Relaxed structures: amorphous W80Cu20

A learned potential made each cell by melting and quenching, and DFT then relaxed it at 0 K.

A cell of the glass, with its volume free (20 Cu and 80 W atoms), relaxed in r2SCAN:
100
Lattice="11.5712 0 0 0 11.5712 0 0 0 11.5712" pbc="T T T"
W 1.081 8.558 0.102
W 2.774 10.803 0.063
W 7.846 2.622 0.173
Cu 8.562 5.483 0.429
W 7.522 9.78 0.497
W 3.582 7.951 0.618
W 4.215 5.45 0.743
Cu 0.096 11.167 0.665
W 1.015 2.225 0.861
W 8.926 0.49 1.111
W 10.159 3.6 1.144
W 1.096 5.459 1.155
W 6.096 7.425 1.216
W 5.486 2.996 1.304
W 5.062 10.171 1.539
W 8.688 7.631 1.695
Cu 3.91 0.999 1.939
Cu 9.709 9.907 1.921
W 7.1 4.846 2.237
W 11.469 7.887 2.204
W 3.039 3.572 2.331
W 6.63 0.669 2.361
W 2.381 9.825 2.484
Cu 10.81 1.403 2.584
Cu 1.675 0.781 2.716
W 2.51 6.812 2.848
W 9.678 5.549 2.959
W 8.433 2.497 3.153
W 0.528 3.696 3.16
W 7.225 9.625 3.323
W 4.886 5.384 3.386
W 4.669 8.425 3.394
W 11.553 10.595 3.381
Cu 4.504 11.251 3.87
W 7.124 7.108 4.118
W 9.914 8.453 4.1
W 5.322 2.684 4.157
W 9.19 11.424 4.234
W 0.232 6.093 4.461
W 2.632 2.137 4.606
Cu 2.586 4.941 4.596
W 1.26 8.704 4.679
W 7.615 4.391 4.787
Cu 0.006 1.459 4.864
Cu 10.195 3.938 4.866
Cu 1.895 11.286 4.982
W 6.758 0.442 5.095
Cu 3.544 9.657 5.383
W 4.239 7.115 5.553
W 9.325 6.277 5.667
W 6.056 9.504 5.773
W 9.166 1.94 5.867
Cu 5.522 4.946 5.885
W 0.815 3.769 6.066
W 11.068 10.703 6.106
W 8.569 8.985 6.191
W 4.117 0.569 6.318
W 3.609 3.584 6.479
W 11.063 8.04 6.584
W 6.471 2.477 6.71
W 1.796 6.554 6.828
W 6.747 6.95 6.982
W 1.588 1.219 7.193
W 8.839 4.267 7.238
W 8.253 11.402 7.203
W 1.718 9.747 7.251
W 4.504 8.964 7.688
W 4.061 5.996 7.912
W 11.029 2.845 8.109
W 5.886 0 8.256
Cu 10.54 0.449 8.318
W 11.293 5.573 8.271
W 6.481 4.674 8.357
W 3.943 2.127 8.544
W 2.003 4.027 8.53
W 9.083 7.04 8.458
Cu 9.842 9.685 8.475
W 7.242 9.07 8.578
W 8.386 2.083 8.695
W 0.263 8.046 9.072
W 3.374 11.207 9.111
W 2.86 8.654 9.599
W 0.662 10.586 9.589
W 1.319 1.563 9.869
W 6.114 2.512 9.905
Cu 4.358 4.42 9.915
W 9.136 4.372 9.901
W 5.312 6.986 9.912
W 8.107 11.432 10.053
W 2.149 6.183 10.231
W 0.17 4.089 10.53
W 5.389 9.493 10.456
W 10.278 1.7 10.662
Cu 7.864 7.439 10.722
W 10.637 6.541 11.034
W 10.056 9.129 11.038
Cu 6.471 4.911 11.088
Cu 3.608 1.777 11.188
Cu 2.553 3.792 11.237
W 5.677 0.407 11.336

A cell of the glass, with its volume free (20 Cu and 80 W atoms), relaxed in r2SCAN:
100
Lattice="11.5691 0 0 0 11.5691 0 0 0 11.5691" pbc="T T T"
W 5.398 2.119 0.2
W 3.361 10.335 0.273
W 8.765 6.234 0.466
W 0.717 3.734 0.725
W 6.187 11.137 0.673
Cu 7.462 8.853 0.756
W 9.474 3.691 1.124
W 9.117 10.843 1.206
W 0.172 9.973 1.323
Cu 1.358 0.607 1.366
W 11.456 6.703 1.43
W 3.36 3.745 1.499
W 2.343 8.008 1.574
W 6.72 4.436 1.659
Cu 3.499 1.212 1.93
W 4.417 6.126 1.922
W 7.351 1.336 2.192
W 10.597 1.522 2.24
W 5.011 8.873 2.177
W 9.463 8.262 2.307
Cu 6.964 7.239 2.524
Cu 5.17 11.491 2.837
W 1.78 5.575 2.892
W 8.925 5.661 3.047
W 2.894 10.255 3.014
W 11.07 4.159 3.073
Cu 1.657 2.596 3.27
W 5.207 2.743 3.296
W 7.336 9.965 3.253
W 0.822 8.433 3.65
W 8.272 3.093 3.767
W 0.838 0.091 3.868
Cu 9.018 0.514 3.99
W 10.282 9.945 4.025
W 6.041 5.388 4.127
W 3.661 7.575 4.201
W 3.521 4.415 4.438
Cu 11.112 6.422 4.488
W 3.475 0.847 4.672
W 6.567 0.938 4.681
W 10.911 2.202 4.847
W 8.809 7.611 4.86
W 4.988 10.248 5.067
Cu 0.824 4.352 5.241
W 9.534 4.586 5.471
W 6.178 7.997 5.502
W 1.933 9.895 5.649
W 8.054 10.357 5.756
W 1.785 6.709 5.854
W 6.558 3.517 5.986
W 10.868 11.481 6.145
W 8.705 1.722 6.349
W 10.817 8.686 6.347
W 1.568 1.542 6.368
W 4.627 5.704 6.427
W 7.451 6.005 6.647
W 4.225 2.448 6.744
W 3.817 8.335 6.833
Cu 2.385 4.195 6.974
W 6.366 0.69 7.23
W 3.641 11.19 7.213
W 11.012 3.193 7.321
W 10.514 6.18 7.434
W 8.303 8.291 7.471
W 8.44 4.019 7.936
W 6.061 9.86 7.907
W 0.742 10.295 8.115
W 9.139 10.74 8.058
W 1.284 7.659 8.26
Cu 11.449 1.017 8.657
Cu 0.961 5.025 8.664
W 5.978 4.967 8.659
W 3.367 6.041 8.664
W 5.785 7.473 8.661
Cu 2.304 1.024 8.809
W 9 1.691 8.936
Cu 10.429 8.513 8.986
W 6.15 2.447 9.173
W 3.562 3.272 9.191
W 3.345 9.411 9.192
W 8.542 6.375 9.356
Cu 1.07 2.907 9.701
W 4.545 0.32 9.933
W 7.228 11.381 9.908
W 10.279 3.976 10.012
Cu 8.019 8.921 9.972
W 10.334 10.815 10.348
W 11.197 6.378 10.354
Cu 5.619 9.345 10.56
Cu 1.368 11.264 10.551
W 7.568 4.095 10.678
W 1.033 8.668 10.757
W 4.757 4.683 11.027
W 3.838 7.592 11.05
Cu 2.653 1.783 11.236
W 11.142 1.508 11.295
W 2.109 5.703 11.259
W 8.397 1.592 11.431
W 6.324 6.759 11.357
Cu 10 8.499 11.414

A cell of the glass, with its volume free (20 Cu and 80 W atoms), relaxed in r2SCAN:
100
Lattice="11.5682 0 0 0 11.5682 0 0 0 11.5682" pbc="T T T"
Cu 0.264 0.996 0.14
W 6.909 8.232 0.344
W 0.158 9.969 0.434
W 9.201 1.353 0.546
W 6.051 5.386 0.467
W 8.776 4.254 0.578
Cu 11.257 3.163 0.748
Cu 8.991 10.317 0.836
Cu 1.62 4.555 0.886
W 9.788 7.931 0.942
W 4.361 3.438 0.965
W 4.715 0.615 1.062
W 2.662 9.405 1.11
Cu 7.128 11.523 1.551
W 3.382 6.178 1.742
W 2.256 1.603 1.787
W 5.223 9.666 1.795
W 0.701 7.584 1.987
W 7.955 6.365 2.118
W 7.073 2.454 2.319
W 10.709 5.311 2.26
W 11.213 0.811 2.598
Cu 5.516 7.234 2.608
Cu 9.667 2.878 2.733
W 10.327 9.68 2.945
W 7.624 9.08 2.998
Cu 0.532 3.298 3.137
W 1.203 10.352 3.142
W 2.95 3.974 3.229
W 5.75 4.636 3.3
W 4.656 1.984 3.418
W 3.667 10.997 3.381
W 8.825 0.375 3.467
Cu 2.791 8.219 3.536
W 9.918 7.125 3.899
W 1.305 6.071 4.024
W 6.274 11.379 3.975
W 8.26 4.553 4.07
W 1.931 1.393 4.314
W 4.853 8.894 4.726
W 4.15 6.085 4.78
W 7.048 7.103 4.763
W 10.729 4.543 4.901
W 6.874 2.441 4.998
W 0.408 8.517 5.031
W 10.613 2.004 5.11
W 8.998 9.131 5.312
W 11.065 11.072 5.412
W 4.26 3.306 5.625
W 1.689 3.978 5.629
W 2.333 10.361 5.732
W 4.589 0.502 6.006
Cu 9.098 5.939 6.166
W 8.057 0.547 6.254
W 6.55 4.974 6.281
W 2.587 7.489 6.324
W 6.616 9.665 6.309
Cu 0.228 6.174 6.528
W 1.388 1.325 6.753
W 8.883 3.32 6.962
W 5.326 7.299 7.039
W 10.424 8.226 7.235
W 6.019 2.546 7.617
W 11.541 3.534 7.601
W 4.194 5.083 7.629
W 4.026 9.484 7.598
W 10.306 0.997 7.697
W 7.996 7.426 7.746
W 0.478 10.235 7.881
W 8.814 10.203 7.982
W 3.095 2.841 8.241
Cu 1.785 5.34 8.229
W 5.945 11.347 8.209
Cu 1.008 7.556 8.448
W 2.959 0.046 8.58
W 10.158 5.551 8.637
Cu 3.364 7.274 8.989
W 7.971 1.342 9.08
W 7.634 4.288 9.211
W 6.313 8.803 9.16
W 0.719 1.348 9.319
W 5.827 6.27 9.557
Cu 5.073 3.815 9.858
W 1.987 9.453 9.93
W 4.882 1.29 10.011
W 9.884 2.949 9.965
Cu 0.795 4.088 10.013
Cu 10.993 8.333 10.011
Cu 8.755 9.002 10.225
W 10.045 11.313 10.16
W 8.385 6.474 10.451
W 4.558 10.169 10.546
Cu 3.29 5.199 10.561
W 7.136 10.986 10.686
W 2.59 2.52 10.83
Cu 2.446 0.037 11.228
W 10.843 5.688 11.242
W 1.589 7.081 11.168
W 6.898 2.46 11.277
W 4.33 7.656 11.377

A cell of the glass, with its volume free (20 Cu and 80 W atoms), relaxed in r2SCAN:
100
Lattice="11.5772 0 0 0 11.5772 0 0 0 11.5772" pbc="T T T"
W 4.125 4.349 0.205
W 6.26 8.552 0.166
Cu 2.79 10.757 0.291
W 9.89 9.494 0.44
W 0.633 5.678 0.549
W 6.894 1.34 0.627
Cu 9.497 5.332 0.728
Cu 5.214 10.878 0.766
W 3.904 1.807 0.91
Cu 8.391 7.551 0.93
W 6.738 5.329 1.061
W 10.916 3.281 1.35
W 3.616 8.582 1.521
W 1.267 1.093 1.553
W 7.743 10.574 1.58
W 10.225 0.401 1.799
W 10.906 7.43 2.024
W 4.319 6.08 2.146
W 8.139 3.54 2.241
W 2.115 4.133 2.241
W 0.719 9.867 2.184
Cu 6.501 7.682 2.535
W 5.233 3.441 2.594
W 3.395 11.264 2.598
W 1.801 6.865 2.952
W 8.582 6.247 3.076
Cu 5.545 9.781 3.053
W 5.679 0.825 3.177
W 10.888 4.903 3.242
Cu 8.221 1.089 3.272
W 9.384 9.055 3.332
W 3.002 2.198 3.613
W 0.327 2.354 3.825
Cu 2.821 9.219 3.954
W 6.354 5.466 4.089
Cu 4.58 7.623 4.125
Cu 9.553 2.76 4.306
W 10.236 11.318 4.52
Cu 7.021 2.878 4.554
W 3.86 5.021 4.606
W 0.317 8.874 4.618
W 1.424 11.513 4.579
W 7.715 10.553 4.677
W 1.327 4.701 4.894
W 10.454 6.71 5.147
W 7.423 7.844 5.055
W 3.876 0.198 5.301
Cu 4.776 2.663 5.304
Cu 5.144 9.549 5.457
W 8.502 4.899 5.588
W 2.336 7.002 5.64
W 2.11 2.563 6.121
W 6.351 0.664 6.176
W 11.205 1.384 6.438
W 9.503 8.826 6.44
W 8.528 2.082 6.505
W 2.692 9.48 6.49
W 4.961 6.928 6.583
W 10.585 3.916 6.773
W 0.077 10.416 6.82
W 6.134 3.951 7.01
W 6.904 9.6 7.222
W 3.453 4.593 7.255
W 7.445 6.652 7.349
W 0.582 7.988 7.341
W 2.235 0.359 7.427
W 0.94 5.416 7.556
W 8.982 11.224 7.75
W 4.538 1.706 7.775
W 9.952 6.47 8.137
W 4.676 10.582 8.149
W 8.252 4.159 8.503
W 3.084 7.529 8.539
W 1.117 2.86 8.595
Cu 9.846 2.193 8.758
W 11.482 0.252 8.906
W 7.184 1.417 8.902
W 5.684 8.085 9.047
W 5.355 5.345 9.062
Cu 1.886 9.842 9.111
W 10.815 9.239 9.316
W 8.36 8.616 9.368
Cu 3.675 3.103 9.61
Cu 0.506 6.926 9.653
W 2.397 5.338 9.843
W 10.746 4.502 9.925
W 2.258 0.91 10.133
W 6.738 10.61 10.113
Cu 4.902 0.836 10.272
W 7.62 6.117 10.255
W 6.153 3.249 10.449
Cu 4.016 9.473 10.424
W 9.107 0.085 10.594
Cu 10.107 7.114 10.846
W 11.146 1.779 10.949
W 4.399 6.922 11.112
W 8.672 3.014 11.159
W 1.67 3.298 11.3
W 0.399 10.771 11.279
W 1.534 8.26 11.549

A cell of the glass, with its volume free (20 Cu and 80 W atoms), relaxed in r2SCAN:
100
Lattice="11.5718 0 0 0 11.5718 0 0 0 11.5718" pbc="T T T"
Cu 8.396 4.509 0.026
W 0.46 6.639 0.041
Cu 5.874 5.208 0.13
W 4.243 11.068 0.105
Cu 10.995 1.371 0.731
W 5.745 1.649 0.765
Cu 8.555 1.984 0.83
Cu 9.473 6.437 0.922
W 5.606 8.913 1.039
W 10.859 4.081 1.094
W 7.279 11.169 1.092
W 0.156 9.067 1.202
Cu 4.372 6.578 1.422
W 8.712 8.841 1.416
W 2.836 1.508 1.479
Cu 4.107 4.091 1.503
W 1.725 4.812 1.782
W 6.869 3.717 1.919
Cu 2.227 7.457 1.861
W 2.83 9.964 2.042
W 6.867 6.836 2.351
W 0.591 11.272 2.467
Cu 8.996 4.953 2.603
W 9.583 0.05 2.687
W 11.294 6.922 2.681
W 0.63 2.294 2.875
W 4.979 11.206 2.884
W 7.338 1.263 3.19
W 4.831 2.358 3.215
W 9.645 2.729 3.382
W 4.478 8.307 3.359
W 7.302 9.474 3.499
W 4.722 5.311 3.684
W 10.13 9.354 3.906
W 8.925 6.91 4.027
W 1.293 8.815 4.017
W 11.446 4.757 4.051
W 2.087 6.247 4.17
W 2.546 3.648 4.304
W 7.045 4.292 4.375
W 2.678 1.084 4.587
W 11.192 0.383 4.856
W 6.467 6.884 5.006
W 5.878 0.367 5.263
W 3.062 10.199 5.339
Cu 9.398 4.516 5.459
W 8.455 2.162 5.607
W 11.1 7.241 5.557
W 5.805 9.42 5.574
W 5.164 2.734 5.71
W 3.679 7.57 5.708
W 8.521 11.096 5.66
W 0.021 2.823 5.857
W 8.406 8.637 6.207
W 4.321 5.118 6.464
W 1.666 5.359 6.623
W 10.958 9.897 6.575
Cu 8.57 6.218 6.788
W 2.602 2.688 6.865
W 1.27 0.374 7.096
W 6.904 4.405 7.124
W 4.223 0.32 7.247
W 1.526 8.481 7.169
Cu 10.814 5.167 7.288
Cu 5.73 7.212 7.352
W 10.132 0.994 7.462
Cu 4.231 9.263 7.528
W 7.144 1.377 7.661
W 6.694 10.355 7.915
W 9.118 3.413 8.107
W 10.314 7.586 8.089
W 4.859 2.803 8.286
W 3.427 7.037 8.514
W 0.36 3.112 8.563
W 9.308 10.252 8.643
W 7.516 7.971 8.769
W 2.767 4.287 8.929
W 2.461 10.416 8.874
W 0.925 6.343 9.116
W 5.413 5.286 9.189
Cu 8.154 5.621 9.308
W 11.487 0.486 9.586
W 2.681 1.395 9.62
W 0.291 9.272 9.744
W 5.588 0.589 9.755
Cu 4.863 9.491 9.752
W 7.03 3.233 9.923
Cu 8.264 0.781 10.105
W 10.494 5.053 10.06
Cu 9.97 2.536 10.456
W 9.7 7.977 10.529
Cu 5.125 7.372 10.619
W 7.333 9.725 10.591
W 4.291 3.104 10.832
W 3.033 5.819 11.009
W 2.612 8.588 11.049
W 1.174 3.014 11.222
Cu 7.393 7.082 11.33
W 9.965 10.702 11.444
W 1.452 11.26 11.487

A cell of the glass, with its volume free (20 Cu and 80 W atoms), relaxed in r2SCAN:
100
Lattice="11.5595 0 0 0 11.5595 0 0 0 11.5595" pbc="T T T"
Cu 11.101 4.718 0.06
W 8.686 1.333 0.188
W 6.211 5.176 0.213
W 5.171 9.761 0.246
W 3.45 7.314 0.42
Cu 2.345 10.459 0.379
W 4.244 2.68 0.503
Cu 10.996 2.536 0.603
W 9.66 8.471 0.622
W 1.756 1.367 0.785
W 6.745 7.811 0.914
W 0.481 6.904 0.964
W 6.152 0.688 1.176
W 1.95 4.285 1.292
W 8.043 10.474 1.253
W 9.074 6.018 1.418
W 0.571 9.322 1.616
Cu 10.845 0.302 1.65
Cu 3.806 0.176 1.787
W 6.581 3.126 1.863
W 9.155 3.578 2.206
W 4.25 5 2.214
Cu 3.073 9.448 2.378
W 4.832 7.609 2.674
W 0.572 2.344 2.824
W 11.382 4.997 2.755
Cu 3.318 2.312 2.973
Cu 1.537 11.421 2.97
W 8.652 1.092 3.117
W 6.747 5.584 3.146
W 8.034 8.219 3.075
W 5.656 10.071 3.125
Cu 9.988 10.065 3.108
W 2.069 7.002 3.246
W 10.713 7.639 3.177
W 6.06 1.049 4.041
W 2.195 4.485 4.177
Cu 3.577 11.424 4.158
W 9.114 5.668 4.319
Cu 0.779 9.415 4.273
W 11.003 0.484 4.407
W 7.7 3.237 4.532
W 5.121 3.563 4.498
W 7.915 10.569 4.594
W 10.563 3.121 4.677
W 4.527 6.049 4.943
W 3.449 8.79 4.869
W 6.455 8.099 5.083
W 1.762 2.023 5.203
W 0.084 6.238 5.21
W 9.207 8.104 5.588
W 4.191 1.415 6.123
W 7.029 5.58 6.08
W 5.131 10.477 6.078
W 1.695 11.135 6.069
W 8.263 1.08 6.263
W 10.198 10.463 6.259
Cu 3.431 3.872 6.446
W 2.466 6.505 6.384
Cu 0.345 8.495 6.481
W 0.602 4.126 6.614
W 9.207 3.774 6.715
W 6.296 3.008 6.999
W 10.848 1.474 7.063
W 4.999 7.785 7.161
W 9.84 6.191 7.296
W 7.497 9.905 7.286
W 2.659 9.116 7.498
W 1.695 1.954 7.928
Cu 6.033 0.65 7.999
W 5.096 5.227 8.053
W 7.504 7.426 8.103
Cu 3.424 11.508 8.135
Cu 0.645 6.802 8.213
W 9.982 8.704 8.389
W 0.4 10.597 8.37
W 2.245 4.708 8.485
W 8.434 2.239 8.817
W 4.145 2.568 8.832
W 7.813 4.862 8.751
W 9.211 11.351 8.776
W 10.878 4.073 8.979
W 5.288 9.741 8.979
W 3.136 7.202 9.164
W 10.986 1.532 9.877
Cu 2.985 9.697 9.943
Cu 1.729 0.29 10.048
W 10.373 6.649 10.106
W 5.61 7.302 10.142
W 7.029 0.016 10.255
W 0.725 8.518 10.337
W 7.882 9.149 10.279
W 6.278 2.705 10.354
W 1.731 3.035 10.441
Cu 1.397 5.799 10.537
W 4.272 0.486 10.555
W 3.91 4.874 10.558
Cu 8.033 6.57 10.66
W 10.626 10.561 10.988
W 8.709 3.949 11.066
